Relaxed structures: amorphous Si20Ge15S65

A learned potential made each cell by melting and quenching, and set its density. DFT then relaxed only the atoms.

A cell of the glass (12 Ge, 52 S and 16 Si atoms), relaxed in r2SCAN-D3:
80
Lattice="13.5405 0 0 0 13.5405 0 0 0 13.5405" pbc="T T T"
Ge 3.881 4.307 0.277
S 6.143 3.582 0.389
S 8.58 13.471 0.439
S 4.685 6.566 0.567
Si 6.531 5.615 0.768
Ge 6.468 12.862 0.76
S 6.909 10.691 0.86
S 2.171 12.185 1.05
S 9.92 3.832 1.306
Si 9.187 5.856 1.261
S 12.354 12.32 1.318
Ge 11.873 4.849 1.489
S 11.012 6.949 1.471
Si 0.436 10.953 1.489
S 1.629 6.894 1.991
S 4.88 0.082 2.285
S 3.381 3.804 2.647
S 7.588 6.006 2.644
Si 3.538 11.889 2.597
S 4.295 9.93 2.764
Si 2.865 5.711 3.2
S 12.874 4.428 3.364
S 0.713 10.005 3.371
Ge 13.46 6.711 3.657
S 10.739 10.042 3.912
S 4.541 6.812 4.124
S 8.324 12.776 4.228
Si 12.636 10.725 4.593
S 13.114 12.808 4.626
Ge 4.589 0.647 4.656
S 3.026 12.308 4.685
Ge 4.126 10.23 4.984
S 1.679 5.637 5.118
Ge 6.463 12.724 5.459
S 10.419 1.645 5.596
Si 3.263 6.942 5.785
S 10.612 6.89 5.814
Si 10.786 9.016 5.789
S 6 10.577 6.025
Si 9.136 13.532 6.053
S 2.721 8.992 6.178
Ge 11.934 0.17 6.28
S 12.731 9.674 6.44
S 7.232 6.298 6.796
S 9.119 9.455 7.051
S 10.507 12.262 7.109
Si 9.054 7.334 7.224
S 7.397 0.182 7.255
S 3.718 5.771 7.507
S 13.519 0.89 7.681
S 11.66 3.933 8.202
S 5.501 8.796 8.685
S 8.075 3.361 8.818
Ge 7.557 5.521 8.871
Si 12.32 2.069 8.977
Ge 4.492 6.928 9.24
S 9.341 6.79 9.274
Si 10.066 3.32 9.514
S 4.761 12.006 9.493
S 10.481 1.223 9.6
S 2.268 9.274 9.806
Si 4.281 9.977 9.982
S 5.858 5.551 10.308
S 0.027 2.454 10.707
S 2.85 7.485 10.69
S 7.885 11.596 11.073
S 12.126 12.224 11.211
S 10.341 4.252 11.395
Si 5.77 11.759 11.368
S 4.922 9.906 11.998
Si 12.06 3.224 12.16
Ge 13.392 0.357 12.469
S 5.193 13.428 12.569
S 8.113 6.382 13.041
Ge 11.94 11.058 13.007
Si 8.489 11.456 13.131
S 11.541 1.517 13.246
S 13.239 4.612 13.246
S 10.014 10 13.331
S 0.039 9.579 13.462

A cell of the glass (12 Ge, 52 S and 16 Si atoms), relaxed in r2SCAN-D3:
80
Lattice="13.5405 0 0 0 13.5405 0 0 0 13.5405" pbc="T T T"
S 1.449 1.032 0.151
S 11.054 9.489 0.545
S 0.781 11.139 0.671
S 11.755 13.176 0.945
Ge 0.949 5.73 1.107
S 7.397 6.772 1.098
S 0.719 7.947 1.31
S 9.012 1.553 1.501
Si 5.922 8.221 1.591
Ge 12.237 11.098 1.565
S 5.625 3.089 1.941
S 12.749 4.705 1.995
S 6.676 10.103 2.243
S 3.554 0.256 2.593
S 2.523 5.085 2.559
Si 7.493 2.437 2.734
Si 4.923 1.66 3.38
S 4.85 7.682 3.369
Ge 0.732 4.253 3.603
S 0.479 2.018 3.669
S 8.249 4.222 3.685
S 11.843 10.909 3.687
S 6.8 0.836 3.962
Ge 12.134 8.592 3.973
Si 2.298 1.058 4.144
Si 6.069 9.26 4.121
S 0.917 9.091 4.741
S 3.731 2.399 5.009
S 1.704 12.749 5.022
S 11.19 3.128 5.113
S 7.742 8.643 5.306
Si 9.152 3.612 5.494
S 0.326 5.288 5.505
S 5.139 10.552 5.526
Ge 1.913 7.011 5.789
S 11.404 13.289 5.985
S 11.449 9.095 6.311
S 8.167 2.037 6.549
Si 7.03 10.251 6.52
S 8.209 12.011 6.46
Ge 0.03 13.068 6.47
Si 13.535 9.485 6.639
Ge 11.658 1.796 6.872
S 9.015 5.199 6.947
Ge 11.843 6.858 7.411
S 0.256 1.502 7.494
S 0.7 7.85 7.811
S 0.391 11.24 7.768
Ge 8.859 3.342 8.211
S 7.038 9.889 8.61
Si 8.15 11.741 8.582
S 10.826 2.511 8.845
S 10.107 11.713 9.325
S 6.963 13.373 9.344
S 10.821 7.588 9.395
S 7.071 3.415 9.516
S 13.405 5.407 9.752
S 1.761 2.677 10.559
Si 12.336 7.019 10.713
S 7.626 6.906 11.154
Ge 7.348 4.694 11.292
S 0.002 8.709 11.296
S 13.291 13.21 11.307
Si 0.528 4.234 11.383
Si 7.614 13.342 11.359
S 9.561 0.79 11.614
Ge 10.135 11.686 11.664
Si 0.507 1.581 11.866
S 7.827 11.425 12.15
S 12.548 3.056 12.266
S 5.382 4.836 12.331
S 6.457 1.189 12.525
S 1.802 5.402 12.628
S 11.598 6.395 12.637
S 8.874 3.97 12.748
Si 6.271 6.723 12.821
Si 8.398 1.917 13.04
S 4.838 8.233 13.282
Ge 12.695 8.227 13.285
Si 0.072 12.983 13.438

A cell of the glass (12 Ge, 52 S and 16 Si atoms), relaxed in r2SCAN-D3:
80
Lattice="13.5405 0 0 0 13.5405 0 0 0 13.5405" pbc="T T T"
S 5.762 2.301 0.014
S 9.964 5.473 0.106
Si 1.294 12.38 0.053
S 9.218 1.796 0.221
Ge 7.615 5.784 0.238
S 0.065 0.554 0.287
S 10.728 8.709 0.325
Si 9.576 13.264 0.586
Si 12.186 12.554 0.735
S 3.266 12.562 0.849
S 7.552 12.628 0.827
Si 7.322 1.208 1
S 0.02 10.968 1.058
S 12.942 6.281 1.616
Si 10.961 6.966 1.602
Ge 5.7 3.267 2.024
S 6.852 5.213 2.2
S 10.827 12.961 2.305
S 3.587 3.467 2.706
S 6.936 1.723 3.037
S 9.843 7.083 3.289
S 4.187 7.386 4.004
Si 3.929 3.228 4.803
Ge 11.027 5.447 4.751
S 12.225 9.52 5.037
S 9.081 4.185 5.199
S 5.729 4.356 5.202
S 4.426 1.264 5.435
S 0.907 6.775 5.398
Si 5.345 6.473 5.542
Si 2.804 7.671 5.635
S 7.287 7.298 5.687
S 2.22 3.585 5.993
S 2.197 9.666 6.023
Si 0.254 8.705 6.154
Si 8.573 5.73 6.526
S 10.493 6.625 6.798
S 9.306 12.371 6.751
Si 2.924 1.753 6.902
S 1.629 0.075 6.978
S 12.002 1.628 6.952
Ge 11 9.176 7.027
S 4.018 6.773 7.166
Ge 6.749 3.091 7.47
Ge 10.79 0.058 7.878
S 13.02 8.614 8.099
S 6.17 13.441 8.068
Si 13.507 0.675 8.212
S 7.7 5.038 8.323
Si 8.157 12.819 8.486
S 12.451 12.401 8.714
S 4.951 3.604 8.828
S 3.675 1.971 8.87
S 4.286 10.785 8.988
S 9.314 0.81 9.389
S 1.02 5.174 9.591
Si 5.798 12.101 9.668
S 11.271 4.08 9.753
S 5.905 7.641 9.821
S 2.394 8.361 9.839
S 0.556 1.759 9.869
S 7.731 11.223 9.87
S 9.16 7.632 10.526
Ge 4.394 9.146 10.482
Si 12.8 4.84 10.871
Ge 2.052 6.511 10.908
Ge 12.019 2.101 11.065
S 12.501 7.003 11.374
Si 7.24 7.122 11.374
S 5.174 13.251 11.36
S 1.698 11.848 11.558
S 7.047 5.015 11.794
Ge 10.456 7.227 12.238
Ge 3.772 11.862 12.339
S 13.138 3.673 12.528
S 4.638 9.812 12.568
S 10.776 12.305 12.666
S 2.279 6.337 13
S 7.132 7.918 13.355
Ge 0.233 7.731 13.523

A cell of the glass (12 Ge, 52 S and 16 Si atoms), relaxed in r2SCAN-D3:
80
Lattice="13.5405 0 0 0 13.5405 0 0 0 13.5405" pbc="T T T"
S 12.093 0.402 0.54
S 9.327 2.765 0.634
S 6.619 5.601 0.578
S 8.07 8.931 0.619
Si 8.368 6.812 0.713
S 4.096 7.915 0.735
Si 0.081 1.785 1.068
S 11.862 7.022 1.345
Ge 0.477 7.465 1.402
S 6.668 0.632 1.498
Si 10.943 1.815 1.653
S 3.96 3.033 1.773
S 3.947 11.427 1.926
S 0.839 9.56 1.999
Ge 3.049 9.378 2.063
Si 8.242 1.866 2.234
S 12.467 3.186 2.204
S 1.434 0.641 2.279
S 1.64 5.912 2.442
Si 5.505 1.931 2.735
S 9.062 6.225 2.674
Si 10.705 7.584 3.034
S 9.847 0.894 3.24
Si 2.782 2.003 3.239
S 9.999 9.596 3.278
S 7.096 3.12 3.523
S 3.633 8.771 4.121
S 4.339 0.89 4.182
Ge 2.779 6.717 4.195
S 4.436 5.268 4.489
S 1.608 3.08 4.643
S 11.734 7.32 4.889
Ge 10.668 9.239 5.375
Si 2.931 4.411 5.754
S 11.862 11.064 5.894
S 1.713 6.185 6.066
Ge 7.466 10.315 6.321
Ge 8.818 6.036 6.996
S 9.185 8.768 6.953
S 5.66 12.983 7.053
S 3.825 3.637 7.448
S 8.724 12.038 7.583
S 6.606 5.927 7.696
Ge 10.96 11.801 7.794
S 11.588 0.369 8.084
S 6.012 9.621 8.148
Ge 7.38 0.478 8.327
Ge 2.52 1.886 8.366
Si 5.535 11.567 8.575
S 9.504 6.006 9.225
S 11.863 10.467 9.344
S 3.481 11.758 9.437
Si 7.446 5.865 9.622
S 1.269 3.375 9.738
S 4.538 1.875 9.801
Si 11.794 0.435 10.227
S 6.636 12.553 10.231
S 3.136 8.096 10.417
Ge 4.597 13.519 10.727
S 0.27 0.04 10.815
S 8.717 9.742 10.775
S 11.629 2.451 10.856
S 6.997 4.154 10.873
S 6.512 7.348 10.922
Si 10.549 10.81 10.975
Si 0.225 2.186 11.098
Ge 3.471 10.113 11.091
S 10.187 12.909 11.192
Si 6.025 5.629 12.043
S 3.916 5.158 12.103
S 5.287 10.489 12.303
S 9.644 6.624 12.544
Ge 2.967 7.126 12.515
Si 9.434 8.754 12.528
S 1.99 10.843 12.557
S 11.287 9.837 12.723
S 3.985 0.138 12.834
S 0.78 7.055 12.754
S 1.078 2.766 12.988
Si 3.816 11.616 13.369

A cell of the glass (12 Ge, 52 S and 16 Si atoms), relaxed in r2SCAN-D3:
80
Lattice="13.5405 0 0 0 13.5405 0 0 0 13.5405" pbc="T T T"
S 7.64 10.902 0.039
S 10.892 9.826 0.198
S 4.54 11.886 0.204
S 7.278 0.77 0.329
S 12.775 3.947 0.4
Si 2.934 13.199 0.779
S 10.225 6.435 1.025
S 1.194 11.954 1.035
Si 6.474 12.391 1.001
Ge 0.945 5.424 1.187
Si 11.576 8.06 1.243
Si 9.288 10.531 1.372
Ge 5.453 6.236 1.798
S 5.091 8.42 2.096
S 7.423 5.674 2.638
S 9.844 12.234 2.557
S 1.791 8.479 2.689
S 3.102 0.375 2.792
S 8.482 9.305 2.896
Si 1.171 12.998 2.872
S 6.419 12.297 3.146
S 13.189 0.948 3.162
S 3.816 5.532 3.153
S 12.08 8.69 3.217
S 0.031 5.493 3.378
Si 3.607 7.655 3.418
Si 8.274 11.303 3.67
Si 0.254 7.508 3.822
S 0.711 11.777 4.594
Ge 7.003 5.224 4.823
Si 13.098 13.492 5.031
S 9.141 5.971 5.288
S 4.055 8.31 5.403
S 10.922 0.019 5.541
S 11.453 3.454 5.683
S 8.257 11.053 5.748
S 0.326 7.922 5.943
S 0.323 0.956 6.737
S 3 5.275 6.718
Ge 2.404 7.415 6.653
Ge 11.797 1.7 6.946
Ge 9.981 4.669 6.853
Ge 10.04 11.785 7.047
S 8.282 3.386 7.621
S 1.553 4.167 7.64
S 8.203 13.383 7.964
S 11.441 5.696 8.201
S 2.604 8.623 8.604
S 13.263 11.183 8.585
Ge 9.012 1.773 8.974
S 7.616 9.962 8.981
S 11.227 1.614 9.075
S 8.265 6.375 9.361
Ge 13.533 9.002 9.405
Ge 2.617 3.866 9.743
Ge 7.872 12.007 9.807
S 5.083 6.317 9.921
Si 10.344 6.352 9.913
S 2.453 12.809 10.189
Si 3.146 7.245 10.256
S 0.759 2.537 10.374
Ge 8.324 8.329 10.409
Si 0.593 11.754 10.431
S 10.555 8.375 10.607
S 1.639 5.909 10.718
S 6.133 12.874 10.833
S 8.126 2.279 10.958
Si 1.4 0.77 11.298
S 11.082 4.947 11.349
S 9.429 12.633 11.253
S 0.719 9.899 11.423
S 13.128 13.222 11.632
Si 7.738 0.348 11.831
Si 5.383 7.12 11.873
S 3.772 8.511 11.894
S 7.306 7.95 12.343
S 2.548 1.348 13.062
S 5.208 5.471 13.257
Si 11.733 5.611 13.283
S 13.132 7.314 13.465

A cell of the glass (12 Ge, 52 S and 16 Si atoms), relaxed in r2SCAN-D3:
80
Lattice="13.5405 0 0 0 13.5405 0 0 0 13.5405" pbc="T T T"
Si 3.363 7.998 0.318
S 8.127 10.268 0.555
S 1.852 9.458 0.732
Ge 5.979 9.78 0.831
S 6.522 13.435 0.787
Ge 4.887 11.95 0.903
Si 0.155 1.022 1.067
Si 2.297 12.908 1.239
S 0.22 12.428 1.321
S 2.191 1.486 1.418
Si 7.966 12.127 1.649
S 0.914 5.665 1.696
Si 12.832 7.067 1.757
S 9.786 13.193 1.794
S 3.866 6.965 2.084
S 12.393 2.127 2.34
S 11.013 6.165 2.342
S 3.56 12.035 2.709
Ge 5.552 8.31 2.764
S 7.204 6.861 3.146
S 13.207 8.369 3.398
S 7.591 11.804 3.741
Si 9.262 13.141 3.887
Si 11.31 7.549 3.956
S 9.863 9.104 4.001
Si 13.361 2.026 4.264
S 0.887 0.228 4.623
S 1.382 3.445 4.648
S 4.339 1.545 4.663
Si 8.323 7.813 4.699
S 8.675 1.402 4.865
Ge 5.09 8.876 5.119
S 10.971 12.664 5.059
Si 2.375 1.66 5.272
S 9.269 6.035 5.501
S 11.91 2.601 5.698
S 11.237 6.622 5.866
S 3.684 7.3 5.855
Si 10.485 1.021 5.955
S 7.132 8.967 6.018
S 4.033 10.557 6.137
Ge 4.99 0.768 6.85
Si 3.007 8.923 7.069
S 0.898 9.305 7.21
S 2.447 1.085 7.378
S 5.869 2.817 7.489
S 7.764 12.124 7.506
S 1.3 5.526 7.741
S 10.466 1.069 8.058
S 3.1 4.742 8.312
S 6.81 6.751 8.495
Ge 8.46 0.295 8.798
S 9.489 9.253 8.876
Ge 2.535 2.666 9.021
S 3.437 8.499 9.132
Ge 1.229 8.438 9.233
Si 8.25 10.966 9.237
Ge 6.941 2.223 9.379
S 0.35 6.381 9.367
S 0.316 2.686 9.501
S 8.599 3.765 9.652
Si 7.801 8.2 9.698
S 6.576 9.927 10.058
Ge 7.225 5.392 10.239
S 9.006 12.475 10.531
S 3.587 1.545 10.557
S 0.396 9.746 10.905
S 5.369 4.705 11.199
S 8.313 7.009 11.391
Ge 5.596 2.379 11.544
Ge 0.334 2.958 11.674
S 12.696 4.812 12.272
S 2.163 6.963 12.251
S 13.017 1.129 12.573
S 2.258 3.681 12.581
Si 0.744 8.638 12.662
S 5.026 8.603 12.704
S 3.319 12.414 12.957
Si 0.99 5.23 13.181
S 12.409 7.981 13.385
